Relaxed structures from a DFT study of vanadium (V, which isn't a vacancy) on Ti's site in TiN (Fm-3m)

They can include metastable forms and reference structures, such as a clean host or a free molecule. Learned potentials proposed many of the starting structures, and made any amorphous part.

A periodic cell (N64Ti63V, net moment 1.3 μB), relaxed in r2SCAN:
128
Lattice="0 8.4638 8.4638 8.4638 0 8.4638 8.4638 8.4638 0" pbc="T T T"
V 0 0 0
Ti 2.108 2.108 0
Ti 4.232 4.232 0
Ti 6.356 6.356 0
Ti 2.108 0 2.108
Ti 0 2.108 2.108
N 2.116 2.116 2.116
N 4.232 4.232 2.115
N 6.348 6.348 2.116
Ti 8.464 6.356 2.108
Ti 6.356 8.464 2.108
N 8.464 8.464 2.122
Ti 4.232 0 4.232
N 4.232 2.115 4.232
Ti 0 4.232 4.232
N 2.115 4.232 4.232
Ti 4.232 4.232 4.232
N 6.349 4.232 4.232
Ti 8.464 4.232 4.232
N 4.232 6.349 4.232
Ti 6.35 6.35 4.232
N 8.464 6.35 4.227
Ti 10.578 6.35 4.232
Ti 4.232 8.464 4.232
N 6.35 8.464 4.227
N 10.578 8.464 4.227
Ti 6.35 10.578 4.232
N 8.464 10.578 4.227
Ti 10.578 10.578 4.232
Ti 8.464 8.464 4.255
N 6.348 2.116 6.348
N 4.232 4.232 6.349
Ti 6.35 4.232 6.35
N 8.464 4.227 6.35
Ti 10.578 4.232 6.35
N 2.116 6.348 6.348
Ti 4.232 6.35 6.35
N 6.348 6.348 6.348
Ti 8.464 6.343 6.343
N 10.58 6.348 6.348
Ti 12.696 6.35 6.35
N 4.227 8.464 6.35
Ti 6.343 8.464 6.343
Ti 10.585 8.464 6.343
N 12.7 8.464 6.35
Ti 4.232 10.578 6.35
N 6.348 10.58 6.348
Ti 8.464 10.585 6.343
N 10.58 10.58 6.348
Ti 12.696 10.578 6.35
Ti 6.35 12.696 6.35
N 8.464 12.7 6.35
Ti 10.578 12.696 6.35
Ti 6.356 0 6.356
Ti 8.464 2.108 6.356
Ti 0 6.356 6.356
Ti 2.108 8.464 6.356
N 8.464 8.464 6.352
Ti 6.356 2.108 8.464
N 8.464 2.122 8.464
Ti 4.232 4.232 8.464
N 6.35 4.227 8.464
N 10.578 4.227 8.464
Ti 8.464 4.255 8.464
N 4.227 6.35 8.464
Ti 6.343 6.343 8.464
Ti 10.585 6.343 8.464
N 12.7 6.35 8.464
Ti 2.108 6.356 8.464
N 8.464 6.352 8.464
N 2.122 8.464 8.464
Ti 4.255 8.464 8.464
N 6.352 8.464 8.464
Ti 8.464 8.464 8.464
N 10.576 8.464 8.464
Ti 12.673 8.464 8.464
N 14.805 8.464 8.464
N 4.227 10.578 8.464
Ti 6.343 10.585 8.464
N 8.464 10.576 8.464
Ti 10.585 10.585 8.464
N 12.7 10.578 8.464
N 6.35 12.7 8.464
Ti 8.464 12.673 8.464
N 10.578 12.7 8.464
N 8.464 14.805 8.464
Ti 6.35 4.232 10.578
N 8.464 4.227 10.578
Ti 10.578 4.232 10.578
Ti 4.232 6.35 10.578
N 6.348 6.348 10.58
Ti 8.464 6.343 10.585
N 10.58 6.348 10.58
Ti 12.696 6.35 10.578
N 4.227 8.464 10.578
Ti 6.343 8.464 10.585
N 8.464 8.464 10.576
Ti 10.585 8.464 10.585
N 12.7 8.464 10.578
Ti 4.232 10.578 10.578
N 6.348 10.58 10.58
Ti 8.464 10.585 10.585
N 10.58 10.58 10.58
Ti 12.696 10.578 10.578
N 14.812 10.58 10.58
Ti 6.35 12.696 10.578
N 8.464 12.7 10.578
Ti 10.578 12.696 10.578
N 12.696 12.696 10.579
N 10.58 14.812 10.58
Ti 6.35 6.35 12.696
N 8.464 6.35 12.7
Ti 10.578 6.35 12.696
N 6.35 8.464 12.7
Ti 8.464 8.464 12.673
N 10.578 8.464 12.7
Ti 6.35 10.578 12.696
N 8.464 10.578 12.7
Ti 10.578 10.578 12.696
N 12.696 10.579 12.696
N 10.579 12.696 12.696
Ti 12.696 12.696 12.696
N 14.813 12.696 12.696
N 12.696 14.813 12.696
N 8.464 8.464 14.805
N 10.58 10.58 14.812
N 12.696 12.696 14.813
N 14.812 14.812 14.812

A periodic cell (N64Ti63V, net moment 0.9 μB), relaxed in RPBE:
128
Lattice="0 8.5473 8.5473 8.5473 0 8.5473 8.5473 8.5473 0" pbc="T T T"
V 0 0 0
Ti 2.124 2.124 0
Ti 4.274 4.274 0
Ti 6.423 6.423 0
Ti 2.124 0 2.124
Ti 0 2.124 2.124
N 2.136 2.136 2.136
N 4.274 4.274 2.136
N 6.412 6.412 2.136
Ti 8.547 6.423 2.124
Ti 6.423 8.547 2.124
N 8.547 8.547 2.135
Ti 4.274 0 4.274
N 4.274 2.136 4.274
Ti 0 4.274 4.274
N 2.136 4.274 4.274
Ti 4.274 4.274 4.274
N 6.411 4.274 4.274
Ti 8.547 4.274 4.274
N 4.274 6.411 4.274
Ti 6.412 6.412 4.274
N 8.547 6.412 4.269
Ti 10.683 6.412 4.274
Ti 4.274 8.547 4.274
N 6.412 8.547 4.269
Ti 8.547 8.547 4.292
N 10.683 8.547 4.269
Ti 6.412 10.683 4.274
N 8.547 10.683 4.269
Ti 10.683 10.683 4.274
Ti 6.423 0 6.423
N 6.412 2.136 6.412
Ti 8.547 2.124 6.423
N 4.274 4.274 6.411
Ti 6.412 4.274 6.412
N 8.547 4.269 6.412
Ti 10.683 4.274 6.412
Ti 0 6.423 6.423
N 2.136 6.412 6.412
Ti 4.274 6.412 6.412
N 6.411 6.411 6.411
Ti 8.547 6.406 6.406
N 10.684 6.411 6.411
Ti 12.821 6.412 6.412
Ti 2.124 8.547 6.423
N 4.269 8.547 6.412
Ti 6.406 8.547 6.406
N 8.547 8.547 6.411
Ti 10.688 8.547 6.406
N 12.826 8.547 6.412
Ti 4.274 10.683 6.412
N 6.411 10.684 6.411
Ti 8.547 10.688 6.406
N 10.684 10.684 6.411
Ti 12.821 10.683 6.412
Ti 6.412 12.821 6.412
N 8.547 12.826 6.412
Ti 10.683 12.821 6.412
Ti 6.423 2.124 8.547
N 8.547 2.135 8.547
Ti 4.274 4.274 8.547
N 6.412 4.269 8.547
Ti 8.547 4.292 8.547
N 10.683 4.269 8.547
Ti 2.124 6.423 8.547
N 4.269 6.412 8.547
Ti 6.406 6.406 8.547
N 8.547 6.411 8.547
Ti 10.688 6.406 8.547
N 12.826 6.412 8.547
N 2.135 8.547 8.547
Ti 4.292 8.547 8.547
N 6.411 8.547 8.547
Ti 8.547 8.547 8.547
N 10.683 8.547 8.547
Ti 12.802 8.547 8.547
N 14.96 8.547 8.547
N 4.269 10.683 8.547
Ti 6.406 10.688 8.547
N 8.547 10.683 8.547
Ti 10.688 10.688 8.547
N 12.826 10.683 8.547
N 6.412 12.826 8.547
Ti 8.547 12.802 8.547
N 10.683 12.826 8.547
N 8.547 14.96 8.547
Ti 6.412 4.274 10.683
N 8.547 4.269 10.683
Ti 10.683 4.274 10.683
Ti 4.274 6.412 10.683
N 6.411 6.411 10.684
Ti 8.547 6.406 10.688
N 10.684 6.411 10.684
Ti 12.821 6.412 10.683
N 4.269 8.547 10.683
Ti 6.406 8.547 10.688
N 8.547 8.547 10.683
Ti 10.688 8.547 10.688
N 12.826 8.547 10.683
Ti 4.274 10.683 10.683
N 6.411 10.684 10.684
Ti 8.547 10.688 10.688
N 10.684 10.684 10.684
Ti 12.821 10.683 10.683
N 14.959 10.683 10.683
Ti 6.412 12.821 10.683
N 8.547 12.826 10.683
Ti 10.683 12.821 10.683
N 12.821 12.821 10.683
N 10.683 14.959 10.683
Ti 6.412 6.412 12.821
N 8.547 6.412 12.826
Ti 10.683 6.412 12.821
N 6.412 8.547 12.826
Ti 8.547 8.547 12.802
N 10.683 8.547 12.826
Ti 6.412 10.683 12.821
N 8.547 10.683 12.826
Ti 10.683 10.683 12.821
N 12.821 10.683 12.821
N 10.683 12.821 12.821
Ti 12.821 12.821 12.821
N 14.958 12.821 12.821
N 12.821 14.958 12.821
N 8.547 8.547 14.96
N 10.683 10.683 14.959
N 12.821 12.821 14.958
N 14.959 14.959 14.959
